Relaxed point defects in Au2InScO4 (P-3m1)

Each is one defect in a periodic cell, named by the atoms that it adds and removes. Nearby atoms may have rearranged, and its site needn't be the most stable one. Unless it was free, the lattice is the bulk crystal's, which may come from another functional.

O in place of one In atom (Au18In8O37Sc9, charge -1), loosely relaxed in r2SCAN:
72
Lattice="9.8309 0 0 4.9155 8.5138 0 0 0 12.2736" pbc="T T T"
In 9.866 5.705 0.021
O 13.498 8.275 0.927
O 11.501 4.684 1.028
O 8.185 4.786 1.039
O 9.904 7.637 1.029
O 3.318 1.923 1.072
O 6.543 1.948 1.079
O 9.824 2.138 1.141
O 4.922 4.729 1.068
O 6.752 7.529 1.148
O 12.735 7.076 1.354
Au 3.33 1.916 3.093
Au 6.567 1.91 3.102
Au 9.877 2.019 3.113
Au 4.933 4.743 3.101
Au 11.47 4.666 3.075
Au 8.185 4.779 3.072
Au 6.657 7.57 3.118
Au 9.871 7.612 3.074
Au 12.914 7.2 3.298
O 3.32 1.898 5.127
O 6.575 1.881 5.138
O 9.879 1.881 5.148
O 4.937 4.735 5.147
O 8.212 4.741 5.115
O 11.511 4.724 5.124
O 9.872 7.58 5.125
O 6.58 7.571 5.156
O 13.136 7.561 5.25
Sc 3.305 0.001 6.101
Sc 1.667 2.831 6.109
Sc 4.953 2.841 6.112
Sc 8.23 2.838 6.079
Sc 6.586 5.679 6.127
Sc 9.856 5.674 6.087
Sc 0.05 0.007 6.163
Sc 6.575 0.007 6.175
Sc 3.315 5.67 6.194
O 1.689 0.954 7.089
O 4.93 0.956 7.106
O 8.229 0.974 7.063
O 3.308 3.767 7.102
O 6.595 3.782 7.102
O 9.857 3.796 7.078
O 4.968 6.617 7.107
O 8.237 6.623 7.093
O 11.465 6.603 7.118
Au 1.73 0.971 9.132
Au 4.93 0.956 9.149
Au 8.128 1.104 9.084
Au 3.294 3.72 9.133
Au 9.849 3.819 9.124
Au 4.936 6.557 9.143
Au 8.244 6.616 9.136
Au 6.578 3.816 9.158
Au 11.467 6.638 9.152
O 8.011 1.173 11.037
O 1.786 0.99 11.109
O 4.901 6.491 11.124
O 4.931 0.956 11.183
O 3.271 3.709 11.162
O 9.86 3.848 11.153
O 6.567 3.856 11.199
O 8.252 6.627 11.164
O 11.507 6.656 11.186
In 3.323 5.613 12.125
In 6.657 0.076 12.198
In 1.589 2.731 12.234
In 4.944 2.851 12.246
In 3.246 0.018 12.25
In 8.234 2.849 12.267
In 6.52 5.802 12.264

O in place of one In atom (Au18In8O37Sc9, charge -3), loosely relaxed in r2SCAN:
72
Lattice="9.8309 0 0 4.9155 8.5138 0 0 0 12.2736" pbc="T T T"
In 9.843 5.682 0.024
O 13.483 7.78 0.635
O 8.185 4.727 1.033
O 11.5 4.687 1.013
O 9.809 7.614 1.018
O 3.306 1.909 1.074
O 6.541 1.882 1.079
O 9.831 2.086 1.149
O 4.901 4.723 1.077
O 6.716 7.474 1.145
O 12.416 7.168 1.534
Au 3.316 1.914 3.103
Au 6.555 1.887 3.111
Au 9.85 1.954 3.129
Au 4.912 4.732 3.107
Au 8.206 4.738 3.065
Au 11.493 4.684 3.068
Au 6.616 7.553 3.126
Au 9.802 7.611 3.073
Au 12.889 7.445 3.404
O 3.328 1.92 5.144
O 8.226 4.749 5.109
O 11.518 4.747 5.132
O 9.87 7.604 5.136
O 6.561 1.899 5.156
O 9.878 1.876 5.174
O 4.926 4.732 5.153
O 6.565 7.618 5.172
O 13.183 7.615 5.352
Sc 3.309 0.019 6.094
Sc 1.671 2.857 6.091
Sc 8.229 2.857 6.074
Sc 6.589 5.699 6.07
Sc 9.861 5.694 6.075
Sc 6.581 0.03 6.19
Sc 4.953 2.861 6.158
Sc 3.316 5.687 6.182
Sc 0.062 0.037 6.261
O 1.722 0.997 7.107
O 4.93 0.966 7.115
O 8.217 1.026 7.087
O 3.299 3.791 7.112
O 6.604 3.815 7.091
O 9.859 3.815 7.069
O 4.996 6.605 7.082
O 8.23 6.632 7.069
O 11.458 6.615 7.109
Au 1.719 0.992 9.148
Au 8.123 1.061 9.103
Au 9.837 3.817 9.121
Au 4.979 6.503 9.098
Au 8.222 6.612 9.121
Au 11.45 6.612 9.146
Au 4.903 0.959 9.16
Au 3.282 3.769 9.157
Au 6.583 3.8 9.162
O 1.742 1.003 11.132
O 7.994 1.122 11.058
O 4.969 6.355 11.053
O 4.891 0.944 11.196
O 3.265 3.76 11.194
O 6.574 3.794 11.219
O 9.839 3.824 11.157
O 8.232 6.608 11.158
O 11.453 6.613 11.181
In 6.621 0.028 12.19
In 4.926 2.843 12.247
In 3.334 5.718 12.186
In 3.189 0 12.255
In 1.594 2.76 12.252
In 8.242 2.784 12.267
In 6.531 5.746 12.267

O in place of one In atom (Au18In8O37Sc9, charge -5), loosely relaxed in r2SCAN:
72
Lattice="9.8309 0 0 4.9155 8.5138 0 0 0 12.2736" pbc="T T T"
In 3.241 0.03 0.033
In 6.636 0.03 0.031
In 1.578 2.725 0.135
In 8.289 2.736 0.139
In 9.847 5.661 0.051
O 6.472 1.95 1.092
O 3.395 1.951 1.091
O 11.51 4.747 1.09
O 4.931 4.764 1.089
O 8.192 4.751 1.09
O 9.851 7.602 1.054
O 6.819 7.403 1.173
O 12.878 7.406 1.181
O 9.848 1.976 1.285
Au 3.349 1.962 3.112
Au 6.501 1.967 3.114
Au 4.916 4.779 3.102
Au 8.178 4.779 3.111
Au 11.497 4.783 3.112
Au 6.621 7.531 3.142
Au 9.833 7.609 3.088
Au 13.037 7.527 3.152
Au 9.832 1.956 3.267
O 9.81 7.627 5.139
O 3.262 1.971 5.169
O 6.549 1.984 5.174
O 4.891 4.796 5.175
O 8.171 4.768 5.181
O 11.468 4.782 5.179
O 6.487 7.646 5.206
O 13.148 7.633 5.215
O 9.803 1.934 5.302
Sc 3.249 0.065 6.105
Sc 6.554 0.066 6.069
Sc 6.524 5.746 6.135
Sc 9.816 5.733 6.103
Sc 4.899 2.906 6.165
Sc 8.173 2.905 6.248
Sc 11.455 2.903 6.191
Sc 13.106 5.745 6.184
Sc 9.815 0.045 6.334
O 1.682 1.01 7.14
O 4.907 0.993 7.091
O 8.114 0.997 7.143
O 3.27 3.848 7.128
O 6.515 3.865 7.129
O 9.827 3.893 7.15
O 8.186 6.69 7.088
O 11.437 6.7 7.089
O 4.91 6.639 7.182
Au 8.233 6.676 9.14
Au 11.43 6.683 9.142
Au 1.724 1.005 9.212
Au 4.927 0.972 9.157
Au 8.122 1.016 9.213
Au 3.073 3.757 9.18
Au 6.747 3.767 9.18
Au 9.835 3.834 9.227
Au 4.901 6.975 9.277
O 4.937 4.869 10.752
O 1.793 1.007 11.2
O 4.935 0.985 11.198
O 8.077 1.022 11.201
O 2.919 3.692 11.207
O 6.953 3.701 11.207
O 8.264 6.644 11.167
O 11.422 6.643 11.17
O 9.851 3.786 11.262
O 4.896 7.288 11.273
In 4.939 3.032 11.982
In 3.424 5.797 12.048
In 6.423 5.812 12.041

O in place of one In atom (Au18In8O37Sc9, charge -2, atomic moments summing to 0.9 μB), loosely relaxed in r2SCAN:
72
Lattice="9.8309 0 0 4.9155 8.5138 0 0 0 12.2736" pbc="T T T"
In 9.863 5.705 0.016
O 13.503 8.294 0.923
O 11.502 4.692 1.021
O 8.19 4.778 1.036
O 9.903 7.636 1.024
O 3.311 1.923 1.069
O 6.54 1.946 1.074
O 9.82 2.144 1.14
O 4.922 4.723 1.067
O 6.759 7.512 1.152
O 12.749 7.092 1.355
Au 3.319 1.913 3.094
Au 6.562 1.906 3.101
Au 9.866 2.009 3.115
Au 4.933 4.732 3.104
Au 11.482 4.675 3.073
Au 8.195 4.762 3.07
Au 6.647 7.559 3.127
Au 9.872 7.605 3.072
Au 12.942 7.234 3.305
O 3.319 1.898 5.13
O 6.574 1.879 5.139
O 8.214 4.74 5.115
O 11.517 4.728 5.128
O 9.877 7.582 5.125
O 9.882 1.876 5.151
O 4.939 4.737 5.151
O 6.575 7.572 5.166
O 13.143 7.566 5.264
Sc 3.306 0.001 6.1
Sc 1.669 2.833 6.109
Sc 4.953 2.842 6.114
Sc 8.231 2.839 6.076
Sc 6.588 5.679 6.13
Sc 9.859 5.675 6.081
Sc 0.052 0.008 6.178
Sc 6.576 0.009 6.184
Sc 3.316 5.67 6.198
O 1.694 0.958 7.087
O 4.93 0.956 7.1
O 8.23 0.979 7.06
O 3.309 3.768 7.096
O 6.598 3.78 7.094
O 9.858 3.797 7.069
O 4.972 6.614 7.11
O 8.241 6.623 7.084
O 11.465 6.603 7.114
Au 1.717 0.969 9.133
Au 4.921 0.955 9.147
Au 8.136 1.081 9.082
Au 3.288 3.732 9.131
Au 9.845 3.823 9.118
Au 4.936 6.562 9.148
Au 8.241 6.619 9.132
Au 6.576 3.814 9.156
Au 11.473 6.638 9.152
O 8.011 1.166 11.038
O 1.773 0.99 11.116
O 4.903 6.491 11.134
O 4.922 0.956 11.186
O 3.268 3.713 11.165
O 6.562 3.852 11.204
O 9.858 3.851 11.151
O 8.25 6.626 11.166
O 11.509 6.658 11.19
In 3.325 5.615 12.128
In 3.235 0.016 12.249
In 6.65 0.077 12.19
In 1.586 2.737 12.231
In 4.938 2.849 12.241
In 8.233 2.846 12.257
In 6.524 5.794 12.264

Sc in place of one O atom (Au18In9O35Sc10, charge +1), loosely relaxed in r2SCAN:
72
Lattice="9.8309 0 0 4.9155 8.5138 0 0 0 12.2736" pbc="T T T"
In 4.915 2.814 0.028
In 8.172 8.51 0.006
In 9.826 0.028 0.36
O 3.189 1.925 0.998
O 6.636 1.924 0.993
O 9.829 7.565 1.045
O 11.34 4.629 1.121
O 4.914 4.697 1.099
O 8.305 4.662 1.125
O 6.682 7.432 1.16
O 12.971 7.432 1.152
Sc 9.805 3.524 2.066
Au 9.847 1.115 2.878
Au 3.188 1.913 3.048
Au 6.641 1.919 3.037
Au 9.833 7.584 3.098
Au 4.927 4.749 3.159
Au 11.756 4.898 3.193
Au 7.952 4.952 3.195
Au 6.676 7.479 3.204
Au 12.983 7.47 3.196
O 3.269 1.886 5.08
O 6.567 1.892 5.067
O 9.83 1.886 5.093
O 9.83 7.601 5.126
O 4.919 4.807 5.192
O 8.122 4.807 5.198
O 11.548 4.798 5.202
O 6.554 7.555 5.217
O 13.113 7.552 5.21
Sc 6.553 0.031 6.139
Sc 8.2 2.836 6.055
Sc 11.466 2.835 6.06
Sc 4.917 2.858 6.051
Sc 9.836 5.718 6.112
Sc 3.284 0.031 6.157
Sc 9.832 0.049 6.155
Sc 3.296 5.7 6.303
Sc 6.543 5.701 6.306
O 9.833 3.801 6.969
O 1.648 0.991 7.117
O 4.922 0.996 7.098
O 8.18 0.993 7.11
O 3.297 3.744 7.1
O 6.542 3.742 7.095
O 8.236 6.669 7.134
O 11.434 6.673 7.128
O 4.917 6.681 7.229
Au 9.841 3.918 8.968
Au 8.23 0.878 9.149
Au 4.918 0.967 9.144
Au 3.315 3.787 9.124
Au 6.511 3.786 9.117
Au 11.484 6.653 9.148
Au 1.591 0.879 9.158
Au 8.18 6.657 9.153
Au 4.917 6.699 9.274
O 9.84 3.957 10.978
O 1.562 0.799 11.222
O 8.261 0.792 11.211
O 4.911 0.937 11.205
O 3.303 3.797 11.185
O 6.527 3.797 11.179
O 8.137 6.628 11.197
O 11.52 6.623 11.194
O 4.913 6.693 11.332
In 8.241 2.784 11.919
In 11.42 2.787 11.932
In 9.828 5.761 12.117
In 3.288 5.655 12.265
In 6.538 5.655 12.263
In 11.483 8.51 12.271

Sc in place of one O atom (Au18In9O35Sc10, charge +3), loosely relaxed in r2SCAN:
72
Lattice="9.8309 0 0 4.9155 8.5138 0 0 0 12.2736" pbc="T T T"
In 8.129 2.846 0.087
In 11.439 2.831 0.149
O 4.887 4.754 0.982
O 8.106 4.811 1.041
O 11.488 4.816 1.034
O 6.49 7.563 0.967
O 13.115 7.561 0.961
O 3.27 1.876 1.118
O 6.484 1.873 1.096
O 9.801 7.572 1.06
Au 9.689 1.532 2.065
Au 4.926 4.733 3.016
Au 6.504 7.627 3.009
Au 13.154 7.634 3.006
Au 6.617 1.9 3.14
Au 7.934 4.945 3.061
Au 11.833 5.014 3.053
Au 9.825 7.534 3.099
Au 3.208 1.916 3.162
Sc 9.918 3.51 4.042
O 4.946 4.709 5.041
O 6.573 7.578 5.035
O 13.146 7.579 5.033
O 8.415 4.569 5.08
O 11.365 4.589 5.11
O 9.858 7.494 5.129
O 3.21 1.94 5.191
O 6.677 1.936 5.172
O 9.878 2.016 5.27
Sc 0.032 0.004 6.034
Sc 6.582 -0.001 6.039
Sc 3.323 5.672 6.04
Sc 6.556 5.682 6.044
Sc 8.223 8.508 6.036
Sc 4.948 2.83 6.07
Sc 9.863 5.728 6.366
Sc 1.725 2.776 6.538
Sc 8.179 2.783 6.486
O 4.944 0.936 7.036
O 4.947 6.605 6.972
O 1.67 0.821 7.139
O 8.222 0.836 7.126
O 3.382 3.851 7.12
O 6.527 3.851 7.101
O 8.15 6.618 7.054
O 11.571 6.629 7.058
O 9.859 3.822 7.262
Au 4.916 6.584 9.001
Au 4.911 0.938 9.093
Au 6.542 3.775 9.143
Au 8.17 6.636 9.097
Au 11.484 6.646 9.098
Au 1.643 0.932 9.172
Au 8.178 0.934 9.162
Au 3.282 3.769 9.157
Au 9.836 3.765 9.295
O 4.888 6.561 11.042
O 8.178 6.641 11.144
O 11.425 6.642 11.142
O 4.884 0.943 11.162
O 1.6 1.007 11.226
O 8.171 0.998 11.215
O 3.201 3.719 11.201
O 6.543 3.733 11.188
O 9.802 3.729 11.344
In 4.891 8.426 12.026
In 6.52 5.668 12.133
In 13.08 5.661 12.121
In 3.256 0.007 12.242
In 6.514 0.004 12.235
In 4.873 2.826 12.237
In 9.8 5.703 12.236

Sc in place of one O atom (Au18In9O35Sc10, charge +2, atomic moments summing to 0.8 μB), loosely relaxed in r2SCAN:
72
Lattice="9.8309 0 0 4.9155 8.5138 0 0 0 12.2736" pbc="T T T"
In 4.913 2.791 0.026
In 4.913 8.491 0.245
O 3.213 1.881 1.017
O 6.607 1.876 1.015
O 9.83 7.508 1.045
O 8.331 4.583 1.136
O 11.325 4.566 1.12
O 4.918 4.685 1.095
O 6.663 7.433 1.128
O 12.994 7.437 1.119
Sc 9.834 3.63 2.264
Au 9.845 1.153 2.727
Au 3.19 1.913 3.066
Au 6.628 1.907 3.059
Au 9.834 7.544 3.1
Au 4.938 4.742 3.152
Au 11.87 4.935 3.207
Au 7.856 4.968 3.211
Au 6.658 7.523 3.168
Au 13.003 7.525 3.16
O 9.829 1.961 5.007
O 3.263 1.918 5.088
O 6.565 1.92 5.08
O 9.829 7.608 5.125
O 4.92 4.82 5.179
O 8.135 4.828 5.207
O 11.524 4.819 5.209
O 6.566 7.581 5.177
O 13.097 7.581 5.171
Sc 6.553 0.055 6.143
Sc 9.831 0.083 6.071
Sc 4.916 2.879 6.069
Sc 8.204 2.863 6.072
Sc 11.457 2.863 6.081
Sc 3.28 0.055 6.153
Sc 9.835 5.741 6.152
Sc 6.541 5.73 6.3
Sc 13.124 5.729 6.291
O 9.829 3.816 7.032
O 1.623 1.005 7.095
O 4.918 1.011 7.097
O 8.205 1.009 7.091
O 3.293 3.777 7.103
O 6.543 3.774 7.102
O 8.222 6.697 7.139
O 11.445 6.699 7.134
O 4.915 6.732 7.184
Au 1.584 0.906 9.141
Au 8.238 0.911 9.136
Au 4.914 0.968 9.139
Au 3.309 3.793 9.127
Au 6.519 3.786 9.126
Au 9.828 3.818 9.05
Au 11.482 6.638 9.149
Au 8.181 6.642 9.154
Au 4.917 6.703 9.226
O 9.828 3.795 11.102
O 1.575 0.818 11.217
O 8.252 0.82 11.212
O 4.911 0.914 11.203
O 3.312 3.781 11.191
O 6.523 3.779 11.193
O 8.15 6.578 11.2
O 11.511 6.573 11.196
O 4.916 6.66 11.287
In 1.657 2.762 12.014
In 8.173 2.76 12.026
In 9.83 5.699 12.117
In 3.296 5.638 12.252
In 6.534 5.639 12.25
In 8.187 8.473 12.265
In 11.47 8.472 12.253

Sc in place of one Au atom (Au17In9O36Sc10, charge +2), loosely relaxed in r2SCAN:
72
Lattice="9.8309 0 0 4.9155 8.5138 0 0 0 12.2736" pbc="T T T"
In 4.916 2.83 0.018
In 14.741 8.511 0.019
O 3.236 1.889 1.083
O 6.581 1.88 1.081
O 4.916 4.726 1.079
O 8.201 4.706 1.087
O 11.467 4.707 1.083
O 6.55 7.566 1.082
O 9.829 7.568 1.077
O 13.1 7.564 1.077
O 9.833 1.919 1.185
Au 3.155 1.897 3.119
Au 6.652 1.87 3.118
Sc 9.934 2.384 3.143
Au 4.921 4.732 3.116
Au 8.211 4.678 3.117
Au 11.493 4.699 3.119
Au 6.541 7.588 3.114
Au 9.835 7.58 3.115
Au 13.1 7.572 3.114
O 9.836 1.92 5.039
O 3.23 1.893 5.139
O 6.584 1.887 5.14
O 4.916 4.726 5.137
O 8.197 4.694 5.131
O 11.469 4.69 5.137
O 6.552 7.56 5.13
O 9.828 7.561 5.139
O 13.102 7.557 5.135
Sc 4.916 2.831 6.113
Sc 3.286 5.675 6.148
Sc 6.544 5.674 6.145
Sc 9.831 5.679 6.148
Sc 4.912 8.496 6.122
Sc 8.192 8.502 6.144
Sc 11.466 8.504 6.147
Sc 8.171 2.833 6.23
Sc 1.661 2.835 6.271
O 1.617 0.923 7.115
O 8.211 0.93 7.11
O 4.91 0.951 7.103
O 3.302 3.785 7.123
O 6.538 3.78 7.117
O 9.825 3.784 7.124
O 4.917 6.629 7.108
O 8.189 6.608 7.107
O 11.469 6.607 7.109
Au 1.612 0.923 9.158
Au 4.905 0.949 9.151
Au 8.207 0.932 9.155
Au 3.298 3.787 9.159
Au 6.539 3.78 9.158
Au 9.82 3.783 9.161
Au 4.915 6.628 9.152
Au 8.185 6.61 9.152
Au 11.466 6.608 9.152
O 1.619 0.934 11.219
O 8.21 0.939 11.216
O 4.91 0.951 11.215
O 3.293 3.782 11.21
O 6.544 3.78 11.212
O 9.827 3.781 11.216
O 4.918 6.628 11.209
O 8.189 6.61 11.212
O 11.471 6.608 11.21
In 1.644 2.835 12.207
In 8.184 2.83 12.228
In 3.285 5.674 12.257
In 6.548 5.671 12.259
In 9.831 5.68 12.267
In 8.19 8.505 12.264
In 11.467 8.505 12.255

Au in place of one O atom (Au19In9O35Sc9, charge +1), loosely relaxed in r2SCAN:
72
Lattice="9.8309 0 0 4.9155 8.5138 0 0 0 12.2736" pbc="T T T"
In 4.932 2.939 0.01
In 9.824 0.109 0.341
O 3.288 2.002 1.038
O 4.926 4.842 1.03
O 8.146 4.896 1.022
O 11.528 4.898 1.004
O 6.565 1.987 1.057
O 12.974 7.542 1.107
O 6.673 7.594 1.108
O 9.826 7.67 1.056
Au 9.912 3.066 2.056
Au 9.692 0.781 3.09
Au 3.27 1.917 3.092
Au 6.578 1.895 3.109
Au 4.931 4.774 3.086
Au 8.064 4.823 3.092
Au 11.627 4.846 3.079
Au 9.821 7.601 3.105
Au 12.882 7.377 3.157
Au 6.751 7.486 3.153
O 3.26 1.818 5.117
O 6.575 1.815 5.135
O 4.914 4.708 5.121
O 8.162 4.673 5.113
O 11.503 4.683 5.1
O 9.828 7.544 5.132
O 9.815 1.796 5.182
O 6.575 7.512 5.176
O 13.072 7.487 5.176
Sc 1.613 2.76 6.09
Sc 4.915 2.787 6.06
Sc 8.211 2.763 6.126
Sc 9.829 5.626 6.064
Sc 3.279 5.613 6.19
Sc 6.55 5.62 6.164
Sc 4.915 8.478 6.195
Sc 8.195 8.47 6.179
Sc 11.462 8.468 6.186
O 4.913 0.928 7.111
O 3.277 3.704 7.073
O 6.542 3.718 7.083
O 9.839 3.761 7.077
O 8.218 6.557 7.093
O 11.437 6.553 7.097
O 1.648 0.902 7.164
O 8.179 0.89 7.177
O 4.918 6.564 7.152
Au 4.919 0.993 9.143
Au 3.301 3.789 9.092
Au 6.538 3.788 9.106
Au 9.833 3.813 9.118
Au 8.214 6.65 9.115
Au 11.439 6.644 9.117
Au 1.576 0.956 9.219
Au 8.25 0.951 9.233
Au 4.921 6.716 9.187
O 3.329 3.881 11.141
O 4.924 1.051 11.194
O 6.538 3.882 11.157
O 9.835 3.876 11.191
O 8.205 6.736 11.156
O 11.459 6.731 11.153
O 4.923 6.837 11.249
O 1.543 1.023 11.306
O 8.288 1.027 11.322
In 1.71 2.961 12.147
In 3.28 0.102 12.24
In 6.554 0.092 12.246
In 8.15 2.965 12.198
In 6.542 5.798 12.175
In 9.831 5.803 12.232
In 13.136 5.786 12.152

Au in place of one Sc atom (Au19In9O36Sc8, charge -2), loosely relaxed in r2SCAN:
72
Lattice="9.8309 0 0 4.9155 8.5138 0 0 0 12.2736" pbc="T T T"
In 0 -0.001 -0.001
In 3.285 0.001 0.002
In 8.194 2.84 0.044
In 11.468 2.841 0.046
In 9.83 5.676 0.024
In 11.463 8.511 0.007
O 4.915 4.733 1.029
O 6.545 7.556 0.999
O 13.112 7.55 1.002
O 3.297 1.897 1.062
O 6.536 1.895 1.063
O 9.831 1.883 1.099
O 8.179 4.738 1.069
O 11.481 4.738 1.069
O 9.828 7.572 1.071
Au 6.704 7.495 3.025
Au 12.97 7.482 3.031
Au 3.295 1.911 3.116
Au 6.546 1.915 3.119
Au 4.918 4.73 3.092
Au 8.209 4.702 3.135
Au 11.463 4.71 3.134
Au 9.838 7.565 3.143
Au 9.824 1.893 3.157
O 6.979 7.356 4.969
O 12.749 7.374 4.987
O 3.285 1.911 5.129
O 6.553 1.914 5.133
O 4.909 4.719 5.115
O 9.823 1.971 5.171
O 8.222 4.675 5.164
O 11.449 4.688 5.163
O 9.84 7.556 5.177
Au -0.001 0 6.12
Sc 3.26 0 6.146
Sc 6.576 -0.001 6.134
Sc 6.562 5.705 6.06
Sc 9.827 5.676 6.118
Sc 13.098 5.7 6.091
Sc 1.651 2.81 6.188
Sc 4.921 2.836 6.157
Sc 8.188 2.808 6.217
O 4.911 0.959 7.103
O 3.301 3.823 7.114
O 6.527 3.838 7.111
O 4.927 6.551 7.098
O 8.197 6.596 7.145
O 11.465 6.6 7.148
O 9.84 3.793 7.161
O 1.995 1.135 7.289
O 7.778 1.156 7.308
Au 4.912 0.95 9.137
Au 3.288 3.806 9.144
Au 6.541 3.815 9.14
Au 4.926 6.631 9.113
Au 1.781 1.031 9.245
Au 9.832 3.787 9.184
Au 8.205 6.601 9.159
Au 11.455 6.604 9.162
Au 8.045 1.02 9.252
O 4.919 0.94 11.209
O 3.266 3.775 11.209
O 6.568 3.774 11.206
O 9.832 3.78 11.248
O 4.916 6.629 11.173
O 8.21 6.618 11.215
O 11.45 6.617 11.215
O 1.638 0.962 11.276
O 8.199 0.956 11.278
In 3.279 5.673 12.231
In 6.551 5.672 12.232
In 4.917 2.838 12.254

Au in place of one In atom (Au19In8O36Sc9, charge -2), relaxed in r2SCAN:
72
Lattice="9.8309 0 0 4.9155 8.5138 0 0 0 12.2736" pbc="T T T"
Au 0.002 0.001 0.006
In 9.836 5.676 0.014
In 8.21 2.829 0.056
In 11.491 8.506 0.055
O 6.577 7.551 1.021
O 3.3 1.885 1.081
O 6.534 1.905 1.111
O 4.932 4.713 1.082
O 11.477 4.728 1.051
O 8.149 4.795 1.056
O 9.757 7.577 1.057
O 9.837 2.299 1.231
O 12.78 7.37 1.227
Au 3.303 1.897 3.112
Au 4.924 4.707 3.112
Au 11.473 4.731 3.099
Au 8.169 4.762 3.103
Au 6.529 7.574 3.055
Au 9.788 7.575 3.104
Au 6.556 1.897 3.156
Au 9.83 2.052 3.201
Au 12.96 7.488 3.203
O 3.294 1.911 5.149
O 8.2 4.703 5.147
O 11.475 4.73 5.148
O 6.544 7.574 5.101
O 9.856 7.573 5.148
O 6.567 1.885 5.201
O 9.805 1.893 5.219
O 4.904 4.708 5.151
O 13.09 7.583 5.221
Sc 0.001 0 6.134
Sc 1.641 2.84 6.127
Sc 3.276 5.674 6.143
Sc 6.557 5.677 6.069
Sc 9.831 5.676 6.109
Sc 8.194 8.511 6.072
Sc 6.555 0.004 6.2
Sc 4.917 2.838 6.158
Sc 8.192 2.837 6.203
O 1.658 0.932 7.048
O 4.942 6.621 7.05
O 4.893 0.942 7.123
O 3.273 3.784 7.121
O 6.547 3.81 7.123
O 9.845 3.806 7.118
O 8.182 6.629 7.069
O 11.454 6.603 7.12
O 8.205 0.94 7.172
Au 1.794 1.021 9.067
Au 4.921 6.46 9.068
Au 8.198 6.613 9.114
Au 4.966 0.937 9.167
Au 8.226 0.933 9.219
Au 6.586 3.748 9.167
Au 3.279 3.78 9.17
Au 9.83 3.804 9.157
Au 11.449 6.614 9.157
O 1.965 1.143 11.042
O 4.905 6.223 11.038
O 4.989 0.94 11.214
O 6.594 3.723 11.213
O 3.267 3.786 11.216
O 9.811 3.805 11.188
O 8.21 6.611 11.158
O 11.444 6.631 11.187
O 8.174 0.963 11.253
In 3.256 0.01 12.214
In 6.532 5.689 12.212
In 4.908 2.842 12.256
In 11.452 2.812 12.269
In 13.121 5.702 12.271

Au in place of one In atom (Au19In8O36Sc9, charge -1, atomic moments summing to 1 μB), relaxed in r2SCAN:
72
Lattice="9.8309 0 0 4.9155 8.5138 0 0 0 12.2736" pbc="T T T"
In 6.565 0.001 0
In 8.21 2.845 0.05
In 11.452 2.846 0.049
In 9.831 5.681 0.004
O 3.289 1.885 1.084
O 6.542 1.885 1.084
O 4.914 4.711 1.069
O 8.161 4.792 1.061
O 11.499 4.791 1.062
O 6.574 7.535 1.055
O 13.075 7.53 1.062
O 9.826 7.579 1.062
O 9.831 2.243 1.22
Au 3.285 1.884 3.13
Au 6.553 1.886 3.131
Au 4.918 4.704 3.108
Au 8.175 4.762 3.109
Au 11.491 4.765 3.111
Au 6.546 7.567 3.095
Au 9.83 7.578 3.112
Au 13.111 7.565 3.099
Au 9.84 2.041 3.202
O 4.918 4.705 5.143
O 8.198 4.716 5.15
O 6.561 7.579 5.136
O 9.834 7.572 5.15
O 13.104 7.578 5.139
O 3.276 1.893 5.169
O 6.56 1.894 5.17
O 9.835 1.894 5.22
O 11.469 4.717 5.152
Sc 3.279 5.675 6.102
Sc 6.558 5.675 6.1
Sc 9.834 5.675 6.119
Sc 4.919 8.512 6.134
Sc 8.193 8.513 6.135
Sc 11.475 8.512 6.134
Sc 1.643 2.836 6.17
Sc 4.918 2.836 6.152
Sc 8.194 2.836 6.17
O 1.648 0.932 7.131
O 4.918 0.939 7.12
O 8.192 0.932 7.133
O 3.284 3.794 7.12
O 6.554 3.796 7.12
O 9.834 3.806 7.127
O 4.918 6.618 7.05
O 8.192 6.617 7.1
O 11.476 6.618 7.102
Au 4.907 6.474 9.068
Au 8.194 6.627 9.138
Au 11.462 6.631 9.14
Au 4.916 0.938 9.158
Au 8.2 0.948 9.174
Au 1.637 0.951 9.171
Au 3.256 3.75 9.16
Au 6.572 3.754 9.161
Au 9.829 3.811 9.162
O 4.914 6.271 11.05
O 4.918 0.938 11.208
O 1.669 0.987 11.208
O 8.17 0.981 11.213
O 3.247 3.725 11.21
O 6.585 3.724 11.209
O 9.831 3.805 11.201
O 8.204 6.631 11.186
O 11.456 6.631 11.186
In 3.293 5.671 12.222
In 6.535 5.67 12.221
In 3.263 0.002 12.269
Au 9.829 0.001 12.27
In 4.915 2.835 12.266

In in place of one O atom (Au18In10O35Sc9, charge +1), loosely relaxed in r2SCAN:
72
Lattice="9.8309 0 0 4.9155 8.5138 0 0 0 12.2736" pbc="T T T"
In 4.918 2.889 0.027
In 9.823 0.045 0.433
O 3.223 1.981 1.012
O 6.595 1.974 1.027
O 4.911 4.781 1.049
O 8.142 4.837 1.032
O 11.502 4.786 1.029
O 6.706 7.501 1.134
O 12.941 7.473 1.127
O 9.828 7.643 1.052
In 9.831 3.222 2.174
Au 9.778 0.889 3.029
Au 3.235 1.909 3.062
Au 6.593 1.912 3.073
Au 4.927 4.77 3.107
Au 7.987 4.88 3.114
Au 11.698 4.86 3.115
Au 9.83 7.61 3.102
Au 12.918 7.407 3.179
Au 6.755 7.459 3.193
O 3.263 1.835 5.093
O 6.58 1.838 5.1
O 8.144 4.722 5.125
O 11.53 4.722 5.128
O 4.922 4.753 5.144
O 9.836 7.569 5.132
O 9.823 1.814 5.17
O 6.57 7.528 5.217
O 13.099 7.513 5.202
Sc 4.921 2.81 6.031
Sc 1.629 2.779 6.089
Sc 8.21 2.782 6.108
Sc 9.836 5.666 6.066
Sc 3.291 5.649 6.234
Sc 6.552 5.653 6.223
Sc 4.921 8.506 6.201
Sc 8.203 8.497 6.176
Sc 11.47 8.495 6.171
O 9.84 3.783 7.014
O 4.923 0.962 7.105
O 3.293 3.714 7.063
O 6.544 3.719 7.069
O 8.239 6.591 7.103
O 11.435 6.592 7.106
O 1.658 0.937 7.17
O 8.178 0.927 7.174
O 4.92 6.6 7.196
Au 9.835 3.868 9.03
Au 4.92 0.988 9.146
Au 3.321 3.784 9.081
Au 6.516 3.782 9.088
Au 8.216 6.662 9.123
Au 11.448 6.657 9.128
Au 1.569 0.93 9.225
Au 8.258 0.93 9.23
Au 4.918 6.708 9.233
O 3.336 3.849 11.129
O 6.509 3.848 11.139
O 9.833 3.933 11.065
O 4.913 1.01 11.202
O 8.188 6.707 11.16
O 11.469 6.699 11.167
O 1.512 0.949 11.315
O 8.306 0.95 11.32
O 4.911 6.792 11.294
In 11.492 2.929 12.01
In 8.177 2.934 12.05
In 6.531 5.748 12.19
In 13.122 5.735 12.185
In 9.825 5.79 12.211
In 3.263 0.064 12.258
In 6.561 0.062 12.258
